Relaxed structures from a DFT study of interstitial Au in HfO2 (P21/c)

They can include metastable forms and reference structures, such as a clean host or a free molecule. Learned potentials proposed many of the starting structures, and made any amorphous part.

A periodic cell (AuHf48O96, charge -1), relaxed in HSE06:
145
Lattice="-4.2489 10.3633 -5.2169 4.2489 10.3633 5.2169 11.0918 -5.1816 -5.2374" pbc="T T T"
Hf 7.411 5.456 -8.925
O 6.037 6.596 -7.925
O 6.586 3.921 -7.727
O 6.657 9.056 -7.736
O 8.425 6.033 -7.162
O 8.429 0.765 -7.023
O 3.331 6.03 -7.012
O 8.465 11.24 -7.028
Hf 5.027 4.954 -6.692
Hf 5.082 10.154 -6.75
Hf 7.625 2.547 -6.431
Hf 2.17 7.568 -6.298
Hf 7.308 7.555 -6.332
O -1.091 8.438 -6.213
O 9.023 -1.738 -6.064
O 9.031 8.624 -6.066
O 3.87 3.452 -6.025
O 3.925 8.636 -6.05
O 8.785 3.986 -5.517
O 10.772 -3.915 -5.355
O 5.767 1.287 -5.364
O 10.82 1.301 -5.35
O 0.677 11.635 -5.368
O 10.828 11.622 -5.373
O 0.637 6.406 -5.299
O 5.751 6.444 -5.35
O 10.85 6.416 -5.343
O 5.729 11.61 -5.323
O 6.166 3.939 -5.106
O 1.193 9.07 -5.148
O 6.238 9.097 -5.121
O 8.129 1.733 -4.53
O 8.074 6.857 -4.461
O 2.965 6.882 -4.429
O 2.957 12.047 -4.414
O 8.03 12.086 -4.421
Au -1.224 10.431 -4.348
O -2.402 12.371 -4.323
Hf 9.724 -2.308 -4.167
Hf 4.682 2.778 -4.16
Hf 4.67 7.968 -4.151
Hf 9.768 7.969 -4.157
Hf 9.742 13.148 -4.153
Hf 9.768 2.876 -4.058
Hf -0.518 7.905 -4.089
Hf 4.646 13.159 -4.099
Hf -0.474 13.262 -4.106
Hf 6.895 0.283 -3.783
Hf 11.963 0.249 -3.716
Hf 1.789 5.38 -3.699
Hf 6.917 5.351 -3.706
Hf 11.971 5.406 -3.727
Hf 1.758 10.547 -3.688
Hf 6.879 10.559 -3.693
Hf 11.972 10.558 -3.728
Hf 6.87 15.774 -3.683
O 8.601 -0.816 -3.447
O 3.498 4.297 -3.42
O 3.497 9.479 -3.42
O 8.605 9.497 -3.447
O 3.474 14.665 -3.392
O 8.589 14.692 -3.431
O 8.491 4.171 -3.142
O 5.328 1.314 -2.754
O 10.449 11.724 -2.787
O 10.423 1.353 -2.705
O 0.246 6.47 -2.703
O 5.345 6.492 -2.75
O 10.402 6.505 -2.731
O 5.315 11.677 -2.705
O 0.257 11.798 -2.699
O 5.287 16.883 -2.712
O 5.831 -1.338 -2.555
O 0.681 3.839 -2.499
O 5.79 3.827 -2.488
O 10.905 3.875 -2.48
O 0.726 9.043 -2.481
O 5.802 9.016 -2.509
O 10.899 9.015 -2.532
O 5.78 14.201 -2.486
O 0.659 14.253 -2.495
O -1.804 8.333 -2.423
O 7.658 0.932 -1.871
O 2.508 0.863 -1.774
O 12.714 6.049 -1.832
O 2.534 6.054 -1.807
O 7.641 6.091 -1.806
O 2.519 11.222 -1.797
O 7.632 11.236 -1.819
O 2.467 16.345 -1.813
Hf 4.266 -0.27 -1.58
Hf -0.895 4.985 -1.532
Hf 4.243 4.969 -1.544
Hf 9.324 4.965 -1.457
Hf -0.979 10.046 -1.539
Hf 4.22 10.138 -1.53
Hf 9.384 10.201 -1.538
Hf 4.217 15.323 -1.511
Hf -0.901 15.351 -1.517
Hf 1.321 2.41 -1.092
Hf 6.466 2.374 -1.084
Hf 11.54 2.374 -1.083
Hf 1.323 7.555 -1.093
Hf 6.471 7.572 -1.094
Hf 11.546 7.562 -1.11
Hf 1.319 12.73 -1.087
Hf 6.426 12.719 -1.08
Hf 1.348 17.9 -1.131
O 3.059 3.455 -0.817
O 13.254 3.455 -0.831
O 3.055 8.631 -0.809
O 8.187 8.672 -0.818
O 3.054 13.803 -0.805
O 8.128 3.503 -0.69
O 4.893 6.451 -0.131
O 9.991 6.463 -0.096
O 4.865 11.606 -0.1
O 5.344 3.939 0.122
O 10.469 3.926 0.132
O 0.205 3.985 0.088
O 0.222 9.074 0.115
O 5.365 9.114 0.11
O 10.496 9.132 0.074
O 0.234 14.278 0.106
O 5.356 14.267 0.118
O 0.205 19.472 0.115
O 2.058 17.196 0.714
O 2.06 6.92 0.805
O 7.2 6.92 0.807
O 12.277 6.931 0.799
O 2.064 12.083 0.811
O 7.178 12.078 0.803
Hf 3.792 7.99 1.067
Hf 8.924 8.008 1.066
Hf 3.786 13.165 1.086
Hf 6.024 5.403 1.514
Hf 6.006 10.582 1.528
O 2.634 4.411 1.784
O 2.605 9.495 1.791
O 7.745 9.526 1.765
O 2.626 14.679 1.791
O 4.45 6.536 2.479
O 4.438 11.696 2.509
O 4.918 9.039 2.714
Hf 3.331 10.137 3.671

A periodic cell (AuHf48O96, net moment 1 μB), relaxed in HSE06:
145
Lattice="-4.2489 10.3633 -5.2169 4.2489 10.3633 5.2169 11.0918 -5.1816 -5.2374" pbc="T T T"
Hf 7.522 5.332 -8.818
O 6.088 6.531 -7.91
O 6.553 3.851 -7.678
O 6.667 9.031 -7.739
O 8.493 0.907 -7.06
O 8.455 6.025 -7.052
O 3.334 6.024 -7.026
O 8.462 11.238 -7.028
Hf 5.092 10.135 -6.753
Hf 5.021 4.965 -6.698
Hf 7.313 2.382 -6.306
Hf 2.186 7.555 -6.315
Hf 7.31 7.559 -6.318
O -1.118 8.485 -6.179
O 9.035 8.632 -6.065
O 9.02 -1.709 -6.044
O 3.886 3.448 -6.015
O 3.936 8.613 -6.049
O 8.959 3.536 -5.892
O 5.752 1.261 -5.366
O 10.839 1.289 -5.354
O 0.783 11.629 -5.398
O 10.828 -3.951 -5.331
O 0.64 6.409 -5.331
O 5.743 6.431 -5.324
O 10.843 6.429 -5.348
O 5.735 11.609 -5.336
O 10.836 11.617 -5.345
O 1.213 9.049 -5.152
O 6.195 3.92 -5.087
O 6.231 9.095 -5.121
Au -1.186 10.661 -4.562
O 8.061 1.704 -4.436
O 2.957 6.872 -4.427
O 8.056 6.893 -4.436
O 2.978 12.084 -4.412
O 8.025 12.082 -4.426
Hf 9.769 -2.362 -4.157
Hf -0.463 7.973 -4.183
Hf 9.773 7.984 -4.157
O -2.43 12.408 -4.229
Hf 4.646 2.792 -4.133
Hf 9.763 2.817 -4.115
Hf 4.653 7.975 -4.148
Hf 9.726 13.146 -4.148
Hf 4.667 13.171 -4.127
Hf -0.466 13.295 -4.092
Hf 6.893 0.208 -3.736
Hf 11.971 0.243 -3.717
Hf 1.764 5.391 -3.7
Hf 6.873 5.393 -3.694
Hf 11.987 5.402 -3.714
Hf 1.776 10.576 -3.719
Hf 6.864 10.565 -3.704
Hf 11.991 10.583 -3.726
Hf 6.872 15.766 -3.709
O 8.609 -0.868 -3.433
O 3.476 4.295 -3.404
O 8.571 4.297 -3.372
O 3.481 9.484 -3.426
O 8.598 9.498 -3.447
O 3.486 14.679 -3.429
O 8.585 14.686 -3.429
O -1.923 9.078 -3.12
O 5.335 1.316 -2.772
O 10.415 1.334 -2.727
O 0.206 6.528 -2.733
O 5.305 6.509 -2.723
O 10.42 6.519 -2.739
O 5.307 11.688 -2.719
O 10.429 11.7 -2.749
O 0.226 11.776 -2.707
O 5.292 16.876 -2.736
O 5.827 -1.359 -2.559
O 0.674 3.85 -2.486
O 5.784 3.841 -2.491
O 10.901 3.853 -2.51
O 5.787 9.024 -2.511
O 10.905 9.029 -2.525
O 0.635 9.058 -2.511
O 5.787 14.204 -2.5
O 0.668 14.252 -2.49
O 2.532 0.925 -1.859
O 7.638 0.867 -1.836
O 2.499 6.046 -1.801
O 7.612 6.056 -1.807
O 12.726 6.05 -1.824
O 2.502 11.226 -1.814
O 7.619 11.231 -1.825
O 2.481 16.365 -1.823
Hf 4.279 -0.244 -1.628
Hf 9.338 10.149 -1.553
Hf -0.896 4.988 -1.529
Hf 4.224 4.968 -1.527
Hf 9.339 4.979 -1.527
Hf -0.923 10.101 -1.487
Hf 4.213 10.147 -1.534
Hf 4.219 15.324 -1.531
Hf -0.9 15.36 -1.506
Hf 1.306 2.407 -1.074
Hf 6.498 2.382 -1.112
Hf 11.537 2.378 -1.098
Hf 1.324 7.565 -1.099
Hf 6.437 7.564 -1.096
Hf 11.56 7.565 -1.109
Hf 1.327 12.742 -1.088
Hf 6.426 12.724 -1.09
Hf 1.336 17.9 -1.112
O 3.052 3.448 -0.79
O 8.188 3.471 -0.795
O 13.258 3.452 -0.825
O 3.039 8.643 -0.817
O 8.167 8.636 -0.838
O 3.053 13.811 -0.81
O 4.866 6.449 -0.118
O 9.99 6.449 -0.127
O 4.862 11.611 -0.108
O 5.356 3.947 0.114
O 10.482 3.933 0.103
O 0.211 3.976 0.09
O 0.233 9.107 0.111
O 5.349 9.108 0.102
O 10.474 9.113 0.071
O 0.243 14.287 0.11
O 5.353 14.271 0.118
O 0.21 19.439 0.136
O 2.103 17.191 0.72
O 2.048 6.936 0.801
O 7.182 6.917 0.793
O 12.293 6.917 0.79
O 2.063 12.084 0.8
O 7.182 12.07 0.779
Hf 3.784 7.994 1.078
Hf 8.911 7.98 1.051
Hf 3.782 13.168 1.088
Hf 6.022 5.41 1.515
Hf 5.996 10.586 1.517
O 7.739 9.508 1.747
O 2.657 4.443 1.786
O 2.615 9.5 1.802
O 2.612 14.669 1.813
O 4.445 6.545 2.497
O 4.43 11.705 2.511
O 4.928 9.049 2.727
Hf 3.348 10.138 3.7

A periodic cell (AuHf48O96, charge +2, net moment 1 μB), relaxed in HSE06:
145
Lattice="-4.2489 10.3633 -5.2169 4.2489 10.3633 5.2169 11.0918 -5.1816 -5.2374" pbc="T T T"
Hf 7.456 5.389 -8.734
O 6.047 6.562 -7.871
O 6.58 3.863 -7.663
O 6.662 9.033 -7.729
O 8.477 0.884 -7.052
O 3.318 6.006 -7.005
O 8.418 6.04 -7.012
O 8.474 11.23 -7.039
Hf 5.01 4.96 -6.671
Hf 5.087 10.153 -6.748
Hf 7.309 2.383 -6.315
Hf 2.215 7.538 -6.309
Hf 7.283 7.588 -6.267
O -1.124 8.566 -6.129
O 9.027 -1.715 -6.045
O 3.88 3.44 -6.009
O 9.024 3.485 -6.042
O 3.929 8.618 -6.047
O 9.019 8.634 -6.038
O 5.757 1.263 -5.369
O 10.854 1.267 -5.355
O 10.848 6.443 -5.362
O 0.687 11.632 -5.393
O 10.844 11.608 -5.351
O 10.83 -3.92 -5.294
O 0.624 6.429 -5.324
O 5.721 6.429 -5.298
O 5.725 11.615 -5.34
O 1.126 9.101 -5.167
Au -1.692 10.363 -5.22
O 6.2 3.919 -5.092
O 6.212 9.104 -5.105
O 8.077 1.742 -4.452
O 2.929 6.897 -4.416
O 8.038 6.916 -4.402
O 2.946 12.097 -4.415
O 8.016 12.084 -4.433
O -2.26 12.161 -4.311
Hf 9.742 -2.356 -4.152
Hf 9.789 2.827 -4.156
Hf 4.648 2.799 -4.147
Hf -0.405 7.89 -4.136
Hf 4.649 7.98 -4.127
Hf 9.768 7.991 -4.147
Hf 9.71 13.146 -4.145
Hf -0.424 13.22 -4.122
Hf 4.668 13.17 -4.134
Hf 6.947 0.222 -3.79
Hf 11.982 0.226 -3.704
Hf 1.78 5.375 -3.697
Hf 6.872 5.393 -3.689
Hf 12.001 5.399 -3.712
Hf 1.772 10.584 -3.725
Hf 6.861 10.571 -3.696
Hf 11.981 10.575 -3.724
Hf 6.869 15.755 -3.713
O 8.639 -0.825 -3.456
O 3.479 4.298 -3.409
O 8.595 4.312 -3.427
O -1.765 9.402 -3.361
O 3.465 9.488 -3.425
O 8.596 9.509 -3.441
O 3.482 14.679 -3.423
O 8.599 14.697 -3.415
O 5.376 1.319 -2.799
O 0.16 11.683 -2.767
O 10.417 1.346 -2.738
O 0.2 6.501 -2.727
O 5.297 6.51 -2.709
O 10.433 6.519 -2.744
O 5.292 11.69 -2.717
O 10.428 11.712 -2.75
O 5.295 16.875 -2.733
O 5.91 -1.38 -2.591
O 5.777 3.834 -2.495
O 0.664 3.863 -2.497
O 10.913 3.855 -2.527
O 0.627 9.022 -2.54
O 5.773 9.026 -2.5
O 10.908 9.035 -2.535
O 0.674 14.206 -2.509
O 5.788 14.199 -2.507
O 2.63 0.962 -1.863
O 7.606 0.848 -1.83
O 2.497 6.042 -1.805
O 7.609 6.036 -1.803
O 12.74 6.057 -1.82
O 2.474 11.22 -1.821
O 7.611 11.233 -1.817
O 2.494 16.404 -1.807
Hf 4.501 -0.207 -1.727
Hf 9.333 10.152 -1.555
Hf -0.915 4.989 -1.527
Hf 4.224 4.97 -1.521
Hf 9.344 4.974 -1.548
Hf 4.205 10.146 -1.533
Hf -0.894 10.167 -1.508
Hf -0.909 15.32 -1.52
Hf 4.223 15.319 -1.54
Hf 6.495 2.399 -1.1
Hf 11.537 2.375 -1.111
Hf 1.269 2.474 -1.088
Hf 1.333 7.56 -1.088
Hf 6.437 7.554 -1.097
Hf 11.556 7.566 -1.118
Hf 1.33 12.741 -1.092
Hf 6.416 12.718 -1.089
Hf 1.288 17.87 -1.102
O 13.259 3.448 -0.83
O 3.028 3.459 -0.784
O 8.189 3.462 -0.812
O 3.044 8.64 -0.806
O 8.168 8.629 -0.842
O 3.051 13.811 -0.811
O 4.87 6.44 -0.107
O 9.993 6.441 -0.139
O 4.861 11.603 -0.1
O 0.241 3.934 0.1
O 5.361 3.937 0.107
O 10.48 3.931 0.095
O 0.253 9.124 0.093
O 5.357 9.103 0.118
O 10.484 9.116 0.053
O 0.244 14.286 0.1
O 5.351 14.278 0.111
O 0.177 19.459 0.169
O 2.063 6.915 0.804
O 7.186 6.911 0.793
O 12.276 6.927 0.802
O 2.07 12.087 0.798
O 7.182 12.06 0.798
O 2.085 17.268 0.777
Hf 8.923 7.957 1.023
Hf 3.783 7.986 1.085
Hf 3.78 13.167 1.081
Hf 6.023 5.407 1.513
Hf 6.008 10.56 1.501
O 2.62 4.323 1.8
O 2.639 9.507 1.814
O 7.787 9.505 1.768
O 2.616 14.684 1.798
O 4.439 6.521 2.502
O 4.487 11.705 2.533
O 4.954 9.044 2.76
Hf 3.342 10.143 3.718

A periodic cell (AuHf48O96, charge +3), relaxed in HSE06:
145
Lattice="-4.2489 10.3633 -5.2169 4.2489 10.3633 5.2169 11.0918 -5.1816 -5.2374" pbc="T T T"
Hf 7.734 5.387 -8.972
O 6.188 6.511 -7.991
O 6.658 9.023 -7.766
O 6.665 3.846 -7.749
O 8.48 6.031 -7.072
O 8.456 0.854 -7.024
O 3.368 6.067 -6.985
O 8.473 11.218 -7.024
Hf 5.099 4.966 -6.786
Hf 5.098 10.185 -6.791
Hf 7.395 7.566 -6.406
Hf 7.292 2.377 -6.325
Hf 2.187 7.591 -6.329
O 9.089 8.611 -6.073
O 9.009 -1.759 -6.046
O 9.032 3.433 -6.024
O 3.918 3.48 -6.021
O -1.175 8.622 -6.016
O 3.969 8.635 -6.026
O 10.854 -3.934 -5.373
O 5.809 6.462 -5.416
O 10.865 11.624 -5.354
O 10.712 1.196 -5.264
O 5.721 1.262 -5.345
O 0.698 6.424 -5.291
O 10.852 6.415 -5.339
O 0.612 11.623 -5.324
O 5.739 11.627 -5.32
O 6.358 9.167 -5.204
O 6.218 3.948 -5.129
O 1.134 9.095 -5.066
O 7.982 1.752 -4.394
O 3.047 6.88 -4.362
O 8.039 6.931 -4.444
O 2.942 12.045 -4.421
O -2.181 12.099 -4.421
O 8.061 12.122 -4.421
Hf 4.984 7.986 -4.339
Hf 9.756 -2.39 -4.161
Hf 9.787 13.181 -4.158
Hf 4.662 2.802 -4.145
Hf 9.676 2.797 -4.062
Hf -0.482 7.98 -4.115
Hf 9.778 7.986 -4.143
Hf -0.477 13.193 -4.134
Hf 4.657 13.173 -4.146
Hf 6.855 0.203 -3.71
Hf 11.973 0.178 -3.676
Hf 1.678 5.263 -3.706
Hf 6.914 5.389 -3.719
Hf 11.971 5.398 -3.682
Hf 1.683 10.638 -3.709
Hf 6.932 10.622 -3.71
Hf 11.973 10.576 -3.714
Hf 6.87 15.763 -3.685
O 3.494 9.467 -3.466
O 8.597 -0.855 -3.444
O 3.459 4.323 -3.399
O 8.59 4.333 -3.396
O -1.634 9.499 -3.427
O 8.615 9.51 -3.444
O 3.483 14.682 -3.424
O 8.593 14.683 -3.421
O 5.366 6.513 -2.79
O 5.3 1.328 -2.721
O 10.413 1.34 -2.702
O 0.177 6.499 -2.66
O 10.405 6.517 -2.719
O 0.181 11.713 -2.717
O 5.304 11.697 -2.718
O 10.416 11.702 -2.742
O 5.303 16.893 -2.704
Au 2.989 7.772 -2.615
O 5.802 9.046 -2.57
O 5.789 -1.336 -2.488
O 0.675 3.848 -2.513
O 5.798 3.831 -2.513
O 10.883 3.852 -2.477
O 10.903 9.024 -2.509
O 0.678 14.217 -2.51
O 5.784 14.213 -2.495
O 0.613 9.032 -2.44
O 2.496 0.863 -1.807
O 7.614 0.854 -1.816
O 7.612 6.046 -1.803
O 12.726 6.043 -1.83
O 2.485 6.078 -1.764
O 2.519 11.222 -1.831
O 7.619 11.243 -1.819
O 2.504 16.414 -1.817
Hf 4.207 -0.212 -1.528
Hf -0.953 4.923 -1.521
Hf 4.295 4.907 -1.522
Hf 9.336 4.976 -1.496
Hf -0.935 10.156 -1.511
Hf 9.346 10.151 -1.537
Hf 4.301 10.282 -1.525
Hf -0.877 15.342 -1.521
Hf 4.213 15.33 -1.535
Hf 1.322 2.372 -1.085
Hf 6.455 2.352 -1.096
Hf 11.563 2.39 -1.09
Hf 11.532 7.545 -1.093
Hf 6.461 7.565 -1.116
Hf 1.317 12.743 -1.086
Hf 6.48 12.765 -1.09
Hf 1.339 17.924 -1.089
Hf 0.994 7.559 -0.891
O 2.932 8.664 -0.868
O 8.16 3.446 -0.81
O 3.037 3.499 -0.81
O 13.286 3.463 -0.835
O 8.147 8.657 -0.816
O 3.043 13.812 -0.815
O 4.844 6.45 -0.164
O 9.969 6.44 -0.099
O 4.89 11.643 -0.117
O 0.24 3.918 0.089
O 5.367 3.922 0.093
O 10.466 3.934 0.122
O 5.28 9.12 0.06
O 10.455 9.103 0.103
O 0.257 14.283 0.114
O 5.337 14.265 0.103
O 0.258 19.468 0.086
O 0.17 9.083 0.186
O 2.01 6.91 0.796
O 7.154 6.923 0.786
O 12.282 6.9 0.801
O 2.06 12.065 0.79
O 7.184 12.096 0.802
O 2.08 17.251 0.803
Hf 3.791 7.954 1.098
Hf 8.888 7.984 1.076
Hf 3.747 13.143 1.076
Hf 6.02 5.394 1.514
Hf 6.014 10.578 1.521
O 2.613 4.327 1.802
O 2.611 9.477 1.754
O 7.723 9.495 1.804
O 2.608 14.665 1.806
O 4.439 6.518 2.475
O 4.443 11.696 2.481
O 4.924 9.015 2.69
Hf 3.358 10.145 3.671

A periodic cell (AuHf48O96, charge +3), relaxed in HSE06:
145
Lattice="-4.2489 10.3633 -5.2169 4.2489 10.3633 5.2169 11.0918 -5.1816 -5.2374" pbc="T T T"
Hf 7.402 5.388 -8.736
O 6.026 6.566 -7.865
O 6.579 3.863 -7.664
O 6.657 9.031 -7.729
O 8.472 0.88 -7.053
O 3.312 5.991 -6.999
O 8.415 6.047 -7.049
O 8.475 11.225 -7.046
Hf 5.001 4.952 -6.66
Hf 5.089 10.156 -6.747
Hf 7.307 2.386 -6.319
Hf 2.232 7.533 -6.314
Hf 7.276 7.587 -6.264
O 9.036 3.488 -6.095
O 3.935 8.615 -6.051
O -1.186 8.669 -6.071
O 9.031 -1.719 -6.047
O 3.876 3.428 -6
O 9.013 8.631 -6.033
O 5.756 1.265 -5.368
O 10.854 1.261 -5.356
O 10.848 6.442 -5.369
O 0.695 11.63 -5.395
O 10.838 11.6 -5.351
O 10.837 -3.915 -5.286
O 0.617 6.442 -5.329
O 5.718 6.425 -5.296
O 5.722 11.615 -5.34
O 1.12 9.096 -5.177
Au -1.692 10.363 -5.221
O 6.201 3.916 -5.096
O 6.212 9.103 -5.103
O 8.081 1.753 -4.463
O 2.926 6.9 -4.416
O 8.041 6.906 -4.413
O -2.197 12.057 -4.372
O 2.946 12.102 -4.412
O 8.011 12.079 -4.435
Hf 9.795 2.831 -4.167
Hf 9.725 -2.352 -4.149
Hf 4.65 2.795 -4.144
Hf -0.383 7.858 -4.129
Hf 4.653 7.977 -4.124
Hf 9.763 7.993 -4.146
Hf 9.696 13.138 -4.144
Hf -0.385 13.23 -4.129
Hf 4.673 13.171 -4.131
Hf 6.956 0.229 -3.803
Hf 11.978 0.222 -3.701
Hf 1.791 5.371 -3.698
Hf 6.874 5.39 -3.692
Hf 12.003 5.399 -3.715
Hf 1.782 10.585 -3.725
Hf 6.857 10.569 -3.691
Hf 11.978 10.57 -3.722
Hf 6.869 15.751 -3.716
O 8.646 -0.81 -3.464
O -1.752 9.472 -3.475
O 3.485 4.301 -3.41
O 8.6 4.311 -3.439
O 3.462 9.484 -3.425
O 8.591 9.505 -3.436
O 3.482 14.683 -3.417
O 8.605 14.7 -3.414
O 5.378 1.318 -2.8
O 0.164 11.69 -2.773
O 10.416 1.35 -2.742
O 0.206 6.493 -2.722
O 5.297 6.506 -2.708
O 10.437 6.52 -2.749
O 5.289 11.689 -2.713
O 10.427 11.714 -2.75
O 5.3 16.876 -2.735
O 5.931 -1.385 -2.598
O 5.779 3.831 -2.496
O 0.66 3.87 -2.503
O 10.917 3.855 -2.533
O 0.599 9.019 -2.549
O 5.769 9.024 -2.498
O 10.909 9.038 -2.538
O 0.683 14.214 -2.512
O 5.79 14.194 -2.504
O 7.601 0.844 -1.832
O 2.618 0.89 -1.751
O 2.498 6.039 -1.805
O 7.615 6.039 -1.811
O 12.744 6.06 -1.821
O 2.471 11.216 -1.822
O 7.606 11.233 -1.807
O 2.514 16.452 -1.81
Hf 4.555 -0.207 -1.727
Hf 9.349 4.975 -1.555
Hf 9.332 10.154 -1.555
Hf -0.926 4.992 -1.528
Hf 4.227 4.974 -1.524
Hf 4.203 10.146 -1.532
Hf -0.888 10.195 -1.511
Hf -0.918 15.305 -1.525
Hf 4.228 15.322 -1.545
Hf 6.51 2.406 -1.102
Hf 11.533 2.374 -1.115
Hf 1.248 2.505 -1.097
Hf 1.332 7.558 -1.086
Hf 6.443 7.552 -1.1
Hf 11.553 7.567 -1.122
Hf 1.337 12.747 -1.091
Hf 6.411 12.714 -1.079
Hf 1.251 17.859 -1.097
O 3.028 3.447 -0.79
O 13.26 3.442 -0.834
O 8.195 3.465 -0.812
O 3.041 8.637 -0.805
O 8.165 8.638 -0.833
O 3.051 13.821 -0.811
O 4.874 6.442 -0.105
O 9.994 6.441 -0.144
O 4.86 11.599 -0.095
O 10.488 9.119 0.049
O 0.248 3.921 0.103
O 5.368 3.944 0.105
O 10.484 3.93 0.093
O 0.254 9.127 0.086
O 5.358 9.103 0.122
O 0.24 14.283 0.096
O 5.352 14.284 0.11
O 0.17 19.459 0.169
O 2.063 6.905 0.802
O 7.193 6.914 0.787
O 12.271 6.929 0.804
O 2.073 12.089 0.796
O 7.17 12.057 0.849
O 2.086 17.279 0.781
Hf 8.93 7.957 1.018
Hf 3.777 7.979 1.082
Hf 3.782 13.168 1.077
Hf 6.032 5.421 1.516
Hf 6.002 10.53 1.502
O 2.601 4.274 1.801
O 2.644 9.51 1.813
O 7.791 9.497 1.803
O 2.616 14.687 1.796
O 4.431 6.512 2.503
O 4.515 11.707 2.54
O 4.951 9.036 2.764
Hf 3.332 10.141 3.716

A periodic cell (AuHf48O96, charge +1), relaxed in HSE06:
145
Lattice="-4.2489 10.3633 -5.2169 4.2489 10.3633 5.2169 11.0918 -5.1816 -5.2374" pbc="T T T"
Hf 7.648 5.46 -8.765
O 6.116 6.561 -7.877
O 6.628 3.876 -7.693
O 6.659 9.043 -7.717
O 8.474 0.887 -7.052
O 3.346 6.034 -7.018
O 8.464 6.056 -6.975
O 8.481 11.24 -7.029
Hf 5.056 4.971 -6.71
Hf 5.083 10.153 -6.745
Hf 7.31 2.394 -6.321
Hf 2.201 7.537 -6.298
Hf 7.281 7.591 -6.266
O -0.988 8.361 -6.184
O 9.008 -1.696 -6.032
O 3.902 3.462 -6.019
O 9.03 3.474 -6.042
O 3.922 8.627 -6.033
O 9.017 8.638 -6.023
O 5.757 1.266 -5.361
O 10.851 1.273 -5.353
O 0.648 11.627 -5.353
O 10.852 11.61 -5.361
O 10.768 -3.874 -5.298
O 0.647 6.398 -5.313
O 5.729 6.433 -5.303
O 10.853 6.439 -5.348
O 5.746 11.618 -5.34
O 6.213 3.926 -5.098
O 1.131 9.118 -5.126
O 6.215 9.107 -5.104
O 8.067 1.742 -4.441
O 2.938 6.893 -4.413
O 8.034 6.924 -4.39
O 2.947 12.089 -4.418
O 8.04 12.094 -4.422
O -2.25 12.18 -4.312
Hf 9.781 2.824 -4.152
Hf 9.751 -2.362 -4.139
Hf 4.658 2.805 -4.147
Hf -0.442 7.953 -4.139
Hf 4.648 7.983 -4.126
Hf 9.769 7.988 -4.141
Hf -0.468 13.18 -4.118
Hf 4.671 13.162 -4.143
Hf 9.736 13.17 -4.138
Hf 6.926 0.225 -3.756
Hf 11.983 0.228 -3.699
Hf 1.764 5.383 -3.693
Hf 6.873 5.399 -3.686
Hf 11.985 5.401 -3.715
Hf 1.766 10.587 -3.702
Hf 6.875 10.575 -3.7
Hf 11.978 10.577 -3.715
Hf 6.87 15.766 -3.706
O 8.621 -0.83 -3.435
O 3.468 4.283 -3.402
O 8.599 4.323 -3.424
O -1.674 9.484 -3.418
O 3.476 9.493 -3.416
O 8.599 9.503 -3.428
O 3.502 14.667 -3.433
O 8.594 14.691 -3.414
O 5.371 1.322 -2.766
O 10.421 1.351 -2.733
O 0.188 6.516 -2.73
O 5.302 6.515 -2.712
O 10.422 6.524 -2.73
O 0.183 11.682 -2.731
O 5.306 11.693 -2.725
O 10.421 11.715 -2.748
O 5.296 16.874 -2.72
O 5.873 -1.356 -2.547
O 5.781 3.84 -2.498
O 0.654 3.855 -2.489
O 10.913 3.859 -2.518
O 0.667 9.021 -2.517
O 5.787 9.027 -2.5
O 10.904 9.039 -2.517
O 0.668 14.182 -2.509
O 5.801 14.204 -2.509
O 2.715 1.143 -1.953
O 7.613 0.859 -1.814
O 7.609 6.04 -1.79
O 2.5 6.056 -1.815
O 12.726 6.064 -1.817
O 2.494 11.224 -1.807
O 7.622 11.237 -1.83
O 2.471 16.284 -1.8
Hf 4.442 -0.197 -1.622
Hf -0.913 4.99 -1.523
Hf 4.217 4.967 -1.523
Hf 9.343 4.976 -1.537
Hf -0.878 10.149 -1.526
Hf 4.216 10.144 -1.531
Hf 9.334 10.153 -1.54
Hf -0.908 15.31 -1.523
Hf 4.247 15.3 -1.527
Hf 6.475 2.394 -1.091
Hf 11.55 2.382 -1.104
Hf 1.331 7.559 -1.089
Hf 6.438 7.557 -1.087
Hf 11.548 7.574 -1.095
Hf 1.331 12.736 -1.085
Hf 6.44 12.729 -1.104
Hf 1.338 17.771 -1.145
Hf 1.285 2.46 -1.042
O 8.183 3.455 -0.819
O 13.273 3.463 -0.814
O 3.051 8.639 -0.803
O 8.156 8.645 -0.807
O 3.068 13.792 -0.808
O 3.007 3.52 -0.747
Au 1.976 -0.264 -0.639
O 4.873 6.436 -0.115
O 9.98 6.447 -0.12
O 4.879 11.612 -0.11
O 5.359 3.917 0.098
O 10.48 3.934 0.097
O 0.226 3.954 0.113
O 0.251 9.119 0.101
O 5.363 9.112 0.108
O 10.467 9.116 0.084
O 0.246 14.284 0.109
O 5.365 14.262 0.115
O 0.211 19.494 0.156
O 7.216 12.045 0.737
O 2.063 6.912 0.808
O 7.171 6.911 0.823
O 12.272 6.933 0.81
O 2.073 12.086 0.812
O 2.064 17.273 0.782
Hf 3.787 7.977 1.08
Hf 8.898 7.978 1.07
Hf 3.783 13.166 1.088
Hf 6.02 5.357 1.493
Hf 6.023 10.598 1.472
O 2.613 4.33 1.821
O 2.617 9.507 1.807
O 7.751 9.515 1.815
O 2.612 14.684 1.798
O 4.449 6.467 2.481
O 4.491 11.682 2.517
O 4.898 8.953 2.704
Hf 3.323 10.162 3.692
